Relaxed structures from a DFT study of interstitial H at the Si core of the Frank partial of vacancy type in SiC (P63mc)

They can include metastable forms and reference structures, such as a clean host or a free molecule. Learned potentials proposed many of the starting structures, and made any amorphous part.

The defect in the dipole's cell (C360HSi360, net moment 1 μB), relaxed in r2SCAN:
721
Lattice="15.9459 -19.0004 0.0069 16.0182 19.0004 0.1043 0 0 12.3107" pbc="T T T"
C 15.936 -9.073 0.031
Si 19.473 -8.433 0.048
C 14.195 -6.488 0.048
C 21.253 -8.995 0.052
Si 24.798 -8.039 0.066
C 19.481 -6.545 0.068
Si 15.981 -5.93 0.064
Si 21.236 -5.864 0.071
C 16.029 -4.059 0.096
C 21.253 -3.998 0.087
C 10.709 -3.709 0.065
Si 17.793 -3.438 0.098
Si 12.548 -3.337 0.098
C 17.869 -1.565 0.128
Si 16.128 -0.935 0.143
Si 21.356 -0.91 0.129
C 8.987 2.864 0.118
C 19.487 3.424 0.136
Si 10.73 3.746 0.149
Si 21.246 3.988 0.126
Si 16.025 4.059 0.137
C 10.687 5.605 0.113
Si 7.118 5.747 0.066
C 21.274 5.85 0.099
C 16.007 5.932 0.114
Si 12.455 6.376 0.114
Si 17.767 6.574 0.105
C 7.127 7.655 0.065
C 12.467 8.254 0.095
C 17.767 8.465 0.087
Si 10.659 8.682 0.086
Si 15.99 9.079 0.089
C 10.663 10.564 0.068
C 12.689 -1.511 0.177
Si 10.979 -0.87 0.229
C 16.111 0.93 0.163
C 21.264 0.919 0.24
Si 14.379 1.551 0.19
Si 19.529 1.552 0.18
C 14.287 3.411 0.152
C 11.04 0.918 0.286
Si 9.22 1.023 0.394
Si 6.355 0.23 1.224
C 7.999 -3.318 1.407
Si 4.458 -2.306 1.422
C 4.495 -0.357 1.35
Si 0.793 0.323 1.438
C 25.267 0.456 1.423
C 16.786 -16.753 1.478
C 18.619 -14.2 1.523
C 13.234 -14.039 1.51
Si 15.033 -13.488 1.519
Si 20.407 -13.518 1.549
C 15.042 -11.57 1.545
C 9.73 -11.102 1.523
Si 13.286 -10.823 1.54
C 7.945 -8.389 1.505
Si 11.513 -8.149 1.541
C 6.165 -5.675 1.479
Si 7.97 -5.225 1.464
C 2.63 -2.902 1.451
Si 27.192 0.527 1.522
C 6.349 2.285 1.48
Si 2.666 2.878 1.474
C 20.402 -11.587 1.575
Si 18.608 -10.995 1.563
C 18.598 -9.095 1.581
C 13.266 -8.931 1.557
C 23.925 -8.746 1.603
Si 16.83 -8.456 1.577
Si 22.118 -8.304 1.596
C 16.844 -6.567 1.6
C 22.118 -6.436 1.608
C 11.519 -6.266 1.557
Si 18.609 -5.936 1.609
Si 13.339 -5.832 1.59
Si 23.865 -5.708 1.605
C 18.644 -4.063 1.633
C 13.397 -3.983 1.633
C 23.843 -3.887 1.605
Si 15.181 -3.418 1.641
Si 20.394 -3.405 1.631
Si 9.817 -3.012 1.607
Si 25.497 -2.974 1.601
C 29.113 -2.934 1.583
Si 24.225 -1.101 1.565
C 30.899 -0.307 1.559
C 27.368 2.518 1.584
Si 29.19 3.025 1.59
Si 8.037 3.308 1.631
Si 23.874 3.792 1.593
C 8.029 5.218 1.617
C 23.932 5.641 1.601
C 18.636 5.936 1.646
Si 25.753 5.999 1.611
Si 9.776 6.098 1.644
Si 20.411 6.513 1.633
C 9.797 7.982 1.628
Si 7.982 8.375 1.606
C 15.122 8.424 1.631
C 20.416 8.393 1.619
Si 23.994 8.72 1.614
Si 13.328 8.942 1.63
Si 18.654 9.079 1.623
C 13.319 10.842 1.611
C 18.642 10.977 1.607
Si 11.511 11.299 1.605
Si 22.203 11.414 1.604
Si 16.858 11.634 1.606
C 11.497 13.215 1.596
C 16.843 13.555 1.589
Si 13.219 14.088 1.59
Si 18.64 14.173 1.581
Si 14.975 16.754 1.568
C 15.275 -1.553 1.683
C 20.483 -1.545 1.659
Si 13.547 -0.915 1.713
Si 18.721 -0.937 1.668
C 13.562 0.927 1.742
C 18.656 0.926 1.694
Si 16.931 1.564 1.698
C 11.675 3.321 1.7
C 16.884 3.441 1.678
C 22.084 3.363 1.671
Si 13.405 3.991 1.688
Si 18.628 4.061 1.666
C 13.369 5.842 1.657
Si 15.123 6.538 1.651
C 9.949 -1.18 1.798
Si 11.823 1.507 1.799
Si 22.148 1.515 1.817
C 8.763 -0.07 2.043
C 7.283 -0.561 2.61
Si 7.181 -2.511 2.901
Si 3.568 0.305 2.923
Si 24.475 1.262 2.91
C 14.044 -16.693 3.019
Si 15.877 -16.098 3.023
Si 8.847 -7.851 3.043
C 8.833 -5.951 3.021
Si 5.314 -4.948 3.011
C 5.347 -3.004 2.971
C 1.723 -0.325 2.964
C 3.588 2.237 3.004
Si 5.405 2.908 3.028
C 15.915 -14.172 3.053
Si 17.714 -13.555 3.066
Si 12.381 -13.301 3.053
C 17.718 -11.636 3.095
C 12.382 -11.386 3.075
Si 15.943 -10.969 3.089
Si 21.265 -10.884 3.122
Si 10.635 -10.573 3.066
C 15.936 -9.073 3.109
C 21.252 -8.995 3.129
C 10.6 -8.681 3.074
Si 14.178 -8.366 3.102
Si 19.474 -8.433 3.125
Si 24.798 -8.039 3.143
C 14.196 -6.488 3.126
C 19.481 -6.545 3.145
C 24.8 -6.168 3.143
Si 15.981 -5.929 3.142
Si 21.236 -5.863 3.149
Si 10.661 -5.573 3.095
Si 26.522 -5.267 3.141
C 10.709 -3.708 3.143
Si 22.989 -3.309 3.143
C 26.495 -3.337 3.137
Si 28.162 -2.334 3.118
C 23.149 -1.405 3.13
C 28.062 -0.273 3.08
Si 29.966 0.355 3.097
C 24.692 3.081 3.119
Si 26.542 3.318 3.13
C 5.384 4.872 3.081
C 26.599 5.241 3.147
Si 7.118 5.747 3.144
Si 23.073 6.321 3.149
C 7.127 7.655 3.143
C 10.663 10.564 3.146
C 21.305 10.845 3.145
C 15.974 10.982 3.149
Si 14.175 11.553 3.146
Si 19.539 11.586 3.143
C 14.149 13.493 3.131
C 19.53 13.506 3.124
Si 15.93 14.187 3.125
C 15.906 16.116 3.107
Si 17.73 16.75 3.093
C 16.03 -4.058 3.175
C 21.252 -3.996 3.165
Si 17.793 -3.436 3.178
Si 12.548 -3.336 3.176
C 17.869 -1.563 3.209
Si 16.128 -0.934 3.223
Si 21.339 -0.914 3.201
C 16.113 0.932 3.248
Si 19.465 1.557 3.231
C 8.987 2.864 3.195
C 14.287 3.411 3.231
C 19.472 3.428 3.208
Si 10.731 3.746 3.227
Si 21.227 4.007 3.191
Si 16.024 4.059 3.217
C 10.687 5.605 3.191
C 16.007 5.932 3.193
C 21.268 5.86 3.175
Si 12.456 6.376 3.192
Si 17.767 6.574 3.184
C 23.077 8.198 3.153
C 12.467 8.254 3.173
C 17.767 8.465 3.166
Si 10.659 8.682 3.164
Si 21.321 8.954 3.157
Si 15.99 9.079 3.167
C 12.69 -1.511 3.255
Si 10.979 -0.87 3.307
C 21.172 0.916 3.266
Si 14.379 1.551 3.272
C 11.041 0.918 3.365
Si 9.221 1.023 3.472
Si 6.355 0.23 4.302
C 4.494 -0.357 4.427
Si 7.97 -5.225 4.542
C 7.999 -3.319 4.485
C 2.63 -2.902 4.529
Si 4.458 -2.306 4.5
Si 0.794 0.324 4.513
C 25.272 0.465 4.541
C 16.786 -16.753 4.555
C 18.619 -14.2 4.601
C 13.234 -14.038 4.587
Si 15.033 -13.488 4.597
Si 20.407 -13.517 4.627
C 15.042 -11.569 4.623
C 9.727 -11.107 4.601
Si 18.608 -10.995 4.64
Si 13.285 -10.824 4.617
C 13.266 -8.932 4.634
C 7.945 -8.39 4.582
Si 11.514 -8.149 4.618
C 11.519 -6.266 4.634
C 6.165 -5.675 4.557
Si 24.233 -1.105 4.648
C 30.901 -0.307 4.633
Si 27.199 0.528 4.611
C 6.349 2.285 4.558
Si 2.667 2.878 4.551
Si 14.976 16.754 4.645
C 20.402 -11.587 4.652
C 18.599 -9.095 4.658
C 23.924 -8.746 4.68
Si 16.83 -8.456 4.654
Si 22.118 -8.304 4.673
C 16.844 -6.566 4.678
C 22.118 -6.435 4.686
Si 18.61 -5.935 4.687
Si 13.339 -5.832 4.667
Si 23.865 -5.708 4.681
C 18.646 -4.062 4.711
C 13.397 -3.983 4.71
C 23.843 -3.886 4.681
Si 15.181 -3.417 4.719
Si 20.395 -3.402 4.711
Si 9.817 -3.012 4.685
Si 25.498 -2.978 4.676
C 29.114 -2.935 4.659
C 20.486 -1.541 4.741
C 27.372 2.519 4.661
Si 29.194 3.026 4.668
Si 8.037 3.308 4.709
C 22.06 3.377 4.737
Si 23.866 3.767 4.669
C 8.029 5.218 4.695
C 23.926 5.622 4.683
C 13.37 5.842 4.736
C 18.636 5.935 4.727
Si 25.748 5.993 4.689
Si 9.776 6.098 4.722
Si 15.123 6.538 4.73
Si 20.411 6.511 4.716
C 9.797 7.982 4.705
Si 7.982 8.375 4.684
C 15.122 8.424 4.71
C 20.416 8.392 4.699
Si 23.993 8.72 4.692
Si 13.328 8.942 4.708
Si 18.654 9.078 4.701
C 13.319 10.842 4.688
C 18.642 10.976 4.685
Si 11.511 11.299 4.683
Si 22.202 11.414 4.682
Si 16.858 11.634 4.684
C 11.497 13.215 4.673
C 16.843 13.555 4.667
Si 13.219 14.088 4.667
Si 18.64 14.173 4.659
C 15.275 -1.553 4.762
Si 13.548 -0.915 4.792
Si 18.724 -0.934 4.752
C 13.563 0.927 4.823
C 18.671 0.933 4.792
H 23.313 1.084 4.8
Si 16.938 1.564 4.788
Si 21.917 1.564 4.801
C 11.676 3.321 4.778
C 16.885 3.441 4.76
Si 13.406 3.991 4.767
Si 18.629 4.06 4.751
C 9.949 -1.18 4.875
Si 11.824 1.507 4.878
C 8.763 -0.07 5.12
C 7.282 -0.561 5.688
C 5.347 -3.004 6.049
Si 7.181 -2.511 5.979
C 1.723 -0.325 6.041
Si 3.568 0.305 6
C 14.049 -16.691 6.097
Si 15.879 -16.097 6.101
C 15.916 -14.171 6.131
Si 17.715 -13.555 6.143
Si 12.383 -13.3 6.131
Si 10.636 -10.573 6.142
Si 8.847 -7.851 6.121
C 8.833 -5.951 6.098
Si 5.313 -4.948 6.088
C 3.588 2.238 6.081
Si 5.405 2.908 6.106
C 17.718 -11.636 6.172
C 12.382 -11.386 6.152
Si 15.944 -10.968 6.167
Si 21.265 -10.884 6.2
C 15.936 -9.073 6.186
C 21.253 -8.995 6.207
C 10.6 -8.68 6.15
Si 14.178 -8.366 6.179
Si 19.474 -8.433 6.203
Si 24.798 -8.039 6.221
C 14.196 -6.488 6.204
C 19.482 -6.544 6.223
C 24.8 -6.167 6.219
Si 15.982 -5.929 6.22
Si 21.237 -5.862 6.227
Si 10.661 -5.573 6.173
Si 26.523 -5.266 6.218
C 21.255 -3.994 6.243
C 10.709 -3.708 6.22
Si 22.994 -3.309 6.222
C 26.497 -3.334 6.214
Si 28.168 -2.334 6.196
C 23.164 -1.404 6.208
C 28.087 -0.272 6.16
Si 29.976 0.354 6.174
Si 24.649 1.237 6.156
C 24.692 3.07 6.2
Si 26.556 3.322 6.207
C 5.384 4.872 6.158
C 26.599 5.242 6.227
Si 7.118 5.747 6.221
Si 23.074 6.323 6.228
C 7.127 7.655 6.22
C 23.077 8.199 6.229
C 17.767 8.465 6.244
Si 10.659 8.683 6.242
Si 21.321 8.955 6.235
Si 15.99 9.079 6.245
C 10.663 10.564 6.223
C 21.305 10.846 6.223
C 15.974 10.982 6.227
Si 14.175 11.553 6.224
Si 19.539 11.586 6.221
C 14.149 13.494 6.208
C 19.529 13.506 6.201
Si 15.931 14.188 6.203
C 15.907 16.117 6.185
Si 17.731 16.75 6.17
C 16.03 -4.058 6.253
Si 17.794 -3.436 6.256
Si 12.548 -3.336 6.253
C 17.871 -1.563 6.289
C 12.69 -1.511 6.333
Si 16.129 -0.934 6.303
Si 21.359 -0.906 6.277
C 16.116 0.931 6.332
Si 19.51 1.555 6.345
C 8.987 2.864 6.273
C 14.288 3.411 6.31
C 19.482 3.426 6.294
Si 10.731 3.746 6.305
Si 21.238 3.998 6.293
Si 16.026 4.058 6.298
C 10.687 5.605 6.269
C 16.007 5.931 6.272
C 21.272 5.854 6.258
Si 12.456 6.376 6.27
Si 17.767 6.573 6.264
C 12.467 8.254 6.25
Si 10.979 -0.87 6.385
C 11.04 0.918 6.443
C 21.253 0.927 6.377
Si 14.381 1.551 6.352
Si 9.22 1.023 6.55
Si 6.355 0.23 7.379
C 4.494 -0.357 7.505
C 16.788 -16.752 7.633
C 6.165 -5.675 7.634
Si 7.97 -5.225 7.619
C 7.998 -3.319 7.563
C 2.63 -2.902 7.606
Si 4.458 -2.306 7.577
Si 0.796 0.324 7.592
C 6.349 2.285 7.636
Si 2.667 2.879 7.629
C 18.62 -14.199 7.678
C 13.238 -14.035 7.665
Si 15.036 -13.486 7.674
Si 20.408 -13.517 7.704
C 15.044 -11.568 7.7
C 20.402 -11.587 7.73
C 9.731 -11.1 7.679
Si 18.609 -10.995 7.718
Si 13.287 -10.823 7.695
C 18.599 -9.095 7.736
C 13.266 -8.931 7.711
Si 16.83 -8.455 7.732
C 7.945 -8.389 7.66
Si 11.514 -8.148 7.695
C 11.519 -6.266 7.712
Si 13.339 -5.832 7.745
C 29.117 -2.935 7.737
Si 24.24 -1.097 7.733
C 30.906 -0.306 7.713
C 25.37 0.422 7.66
Si 27.254 0.517 7.708
C 27.383 2.522 7.74
Si 29.2 3.029 7.746
C 16.843 13.555 7.744
Si 13.22 14.088 7.745
Si 18.64 14.174 7.736
Si 14.979 16.755 7.723
C 23.925 -8.746 7.758
Si 22.118 -8.304 7.751
C 16.845 -6.566 7.756
C 22.118 -6.435 7.763
Si 18.611 -5.934 7.765
Si 23.866 -5.708 7.759
C 18.648 -4.061 7.789
C 13.397 -3.983 7.788
C 23.846 -3.888 7.758
Si 15.181 -3.418 7.797
Si 20.399 -3.399 7.788
Si 9.817 -3.012 7.762
Si 25.5 -2.975 7.755
C 15.275 -1.554 7.84
C 20.496 -1.537 7.816
Si 18.732 -0.937 7.83
Si 8.037 3.308 7.786
C 16.89 3.44 7.838
C 22.097 3.356 7.821
Si 23.88 3.794 7.757
Si 13.406 3.991 7.845
Si 18.635 4.058 7.833
C 8.029 5.219 7.773
C 23.936 5.642 7.758
C 13.369 5.842 7.813
C 18.638 5.933 7.806
Si 25.756 6.002 7.77
Si 9.776 6.098 7.8
Si 15.123 6.538 7.808
Si 20.413 6.509 7.797
C 9.797 7.982 7.783
Si 7.982 8.376 7.761
C 15.122 8.424 7.787
C 20.417 8.391 7.777
Si 23.994 8.721 7.769
Si 13.328 8.942 7.785
Si 18.655 9.078 7.779
C 13.319 10.842 7.766
C 18.642 10.976 7.763
Si 11.511 11.3 7.761
Si 22.203 11.415 7.76
Si 16.858 11.634 7.762
C 11.497 13.216 7.751
Si 13.548 -0.916 7.87
C 13.563 0.926 7.901
C 18.687 0.927 7.875
Si 22.212 1.501 7.932
Si 16.95 1.563 7.867
C 11.676 3.321 7.856
C 9.948 -1.18 7.953
Si 11.824 1.507 7.956
C 8.762 -0.07 8.198
C 7.282 -0.561 8.765
C 5.346 -3.004 9.127
Si 7.181 -2.511 9.057
C 1.724 -0.324 9.12
Si 3.569 0.306 9.079
Si 24.512 1.258 9.102
C 14.051 -16.691 9.176
Si 15.88 -16.096 9.179
C 15.917 -14.171 9.209
Si 17.715 -13.554 9.221
Si 12.386 -13.296 9.209
C 12.385 -11.383 9.23
Si 15.944 -10.968 9.245
Si 10.638 -10.57 9.221
C 10.6 -8.678 9.229
Si 8.847 -7.85 9.198
C 8.832 -5.951 9.176
Si 5.313 -4.948 9.166
C 28.108 -0.274 9.248
C 3.589 2.238 9.159
Si 5.405 2.908 9.184
C 5.384 4.872 9.236
Si 17.731 16.751 9.248
C 17.719 -11.635 9.25
Si 21.265 -10.884 9.277
C 15.936 -9.073 9.264
C 21.253 -8.995 9.285
Si 14.178 -8.366 9.257
Si 19.474 -8.433 9.281
Si 24.799 -8.039 9.298
C 14.196 -6.488 9.281
C 19.482 -6.545 9.301
C 24.801 -6.167 9.297
Si 15.982 -5.929 9.297
Si 21.236 -5.863 9.304
Si 10.661 -5.573 9.25
Si 26.524 -5.264 9.297
C 16.031 -4.059 9.33
C 21.255 -3.996 9.321
C 10.708 -3.709 9.298
Si 17.795 -3.437 9.333
Si 12.548 -3.337 9.331
Si 22.995 -3.314 9.299
C 26.499 -3.333 9.293
Si 28.172 -2.335 9.276
C 23.163 -1.418 9.286
Si 29.984 0.354 9.258
C 24.71 3.091 9.275
Si 26.554 3.324 9.287
C 26.606 5.248 9.304
C 10.687 5.605 9.346
Si 7.118 5.747 9.299
C 21.277 5.846 9.333
C 16.008 5.931 9.349
Si 23.075 6.327 9.304
Si 12.455 6.376 9.348
Si 17.768 6.573 9.341
C 7.127 7.655 9.298
C 23.077 8.202 9.307
C 12.467 8.254 9.328
C 17.767 8.464 9.321
Si 10.659 8.683 9.319
Si 21.322 8.956 9.312
Si 15.991 9.079 9.322
C 10.663 10.564 9.301
C 21.305 10.846 9.301
C 15.975 10.982 9.304
Si 14.175 11.553 9.302
Si 19.539 11.587 9.298
C 14.149 13.494 9.286
C 19.529 13.507 9.279
Si 15.931 14.188 9.281
C 15.908 16.116 9.263
C 17.873 -1.564 9.365
C 12.689 -1.512 9.41
Si 16.131 -0.935 9.379
Si 21.364 -0.906 9.361
C 16.12 0.93 9.406
Si 14.384 1.55 9.428
Si 19.547 1.55 9.413
C 8.986 2.864 9.351
C 14.29 3.41 9.387
C 19.492 3.422 9.369
Si 10.73 3.746 9.382
Si 21.252 3.981 9.361
Si 16.027 4.058 9.374
Si 10.978 -0.87 9.462
C 11.038 0.918 9.519
C 21.288 0.922 9.455
Si 9.219 1.023 9.627
Si 6.355 0.23 10.457
C 7.998 -3.318 10.64
C 4.494 -0.357 10.583
C 16.788 -16.752 10.712
C 13.237 -14.037 10.743
C 7.945 -8.388 10.737
C 6.165 -5.675 10.712
Si 7.97 -5.225 10.697
C 2.63 -2.902 10.684
Si 4.458 -2.306 10.655
Si 0.797 0.324 10.672
C 25.297 0.45 10.669
C 6.349 2.285 10.714
Si 2.667 2.879 10.708
C 18.62 -14.199 10.756
Si 15.035 -13.487 10.752
Si 20.407 -13.517 10.782
C 15.043 -11.569 10.778
C 20.402 -11.587 10.808
C 9.732 -11.099 10.756
Si 18.609 -10.995 10.796
Si 13.287 -10.822 10.773
C 18.599 -9.095 10.813
C 13.266 -8.93 10.789
C 23.925 -8.746 10.836
Si 16.83 -8.456 10.81
Si 22.118 -8.304 10.828
Si 11.514 -8.148 10.774
C 16.844 -6.567 10.833
C 22.118 -6.436 10.841
C 11.519 -6.266 10.79
Si 18.61 -5.936 10.842
Si 13.339 -5.832 10.822
Si 23.866 -5.709 10.837
C 23.846 -3.889 10.838
Si 9.817 -3.012 10.84
Si 25.5 -2.974 10.834
C 29.117 -2.936 10.817
Si 24.235 -1.098 10.802
C 30.909 -0.307 10.795
Si 27.211 0.526 10.761
C 27.375 2.52 10.817
Si 29.195 3.027 10.823
Si 23.882 3.796 10.827
C 23.935 5.644 10.834
Si 25.756 6.002 10.845
Si 7.982 8.375 10.839
Si 23.995 8.722 10.847
C 13.319 10.842 10.844
C 18.642 10.976 10.841
Si 11.51 11.3 10.838
Si 22.203 11.415 10.837
Si 16.859 11.633 10.839
C 11.497 13.216 10.829
C 16.843 13.555 10.822
Si 13.22 14.087 10.824
Si 18.64 14.174 10.814
Si 14.979 16.754 10.802
C 18.647 -4.063 10.866
C 13.397 -3.983 10.865
Si 15.181 -3.418 10.873
Si 20.398 -3.401 10.865
C 15.274 -1.554 10.915
C 20.493 -1.54 10.895
Si 13.547 -0.916 10.945
Si 18.732 -0.936 10.905
C 18.695 0.929 10.943
Si 16.955 1.563 10.939
Si 8.037 3.308 10.864
C 11.675 3.321 10.932
C 16.892 3.44 10.914
C 22.095 3.356 10.905
Si 13.405 3.991 10.921
Si 18.639 4.056 10.905
C 8.029 5.219 10.85
C 13.369 5.842 10.89
C 18.639 5.932 10.881
Si 9.776 6.098 10.877
Si 15.122 6.538 10.884
Si 20.415 6.506 10.869
C 9.797 7.982 10.861
C 15.122 8.424 10.864
C 20.417 8.39 10.853
Si 13.328 8.942 10.863
Si 18.655 9.078 10.856
C 9.949 -1.18 11.031
C 13.56 0.926 10.974
Si 11.822 1.507 11.032
Si 22.18 1.506 11.046
C 8.763 -0.07 11.276
C 7.282 -0.561 11.843
Si 7.181 -2.511 12.134
Si 24.486 1.266 12.136
Si 5.314 -4.948 12.244
C 5.347 -3.004 12.204
C 1.724 -0.325 12.199
Si 3.569 0.305 12.157
C 3.588 2.238 12.237
C 14.046 -16.692 12.253
Si 15.877 -16.097 12.257
C 15.916 -14.172 12.286
Si 17.715 -13.555 12.299
Si 12.383 -13.298 12.285
C 17.718 -11.636 12.328
C 12.384 -11.385 12.307
Si 15.943 -10.969 12.322
Si 10.637 -10.57 12.298
C 10.6 -8.679 12.307
Si 14.178 -8.366 12.335
Si 8.847 -7.851 12.277
C 8.832 -5.951 12.254
Si 10.661 -5.573 12.328
C 28.076 -0.272 12.314
Si 29.97 0.354 12.331
Si 5.405 2.908 12.262
C 5.384 4.872 12.314
C 15.907 16.116 12.342
Si 17.731 16.75 12.327
Si 21.265 -10.884 12.355
C 24.8 -6.167 12.376
Si 26.523 -5.266 12.374
Si 22.992 -3.314 12.375
C 26.496 -3.335 12.371
Si 28.164 -2.333 12.352
C 23.155 -1.418 12.36
C 24.7 3.09 12.351
Si 26.547 3.321 12.363
C 26.603 5.245 12.38
Si 23.074 6.326 12.38
C 23.077 8.202 12.384
Si 21.321 8.956 12.389
C 21.305 10.846 12.378
C 15.974 10.982 12.382
Si 14.175 11.553 12.379
Si 19.539 11.587 12.376
C 14.149 13.493 12.364
C 19.529 13.507 12.357
Si 15.931 14.187 12.359
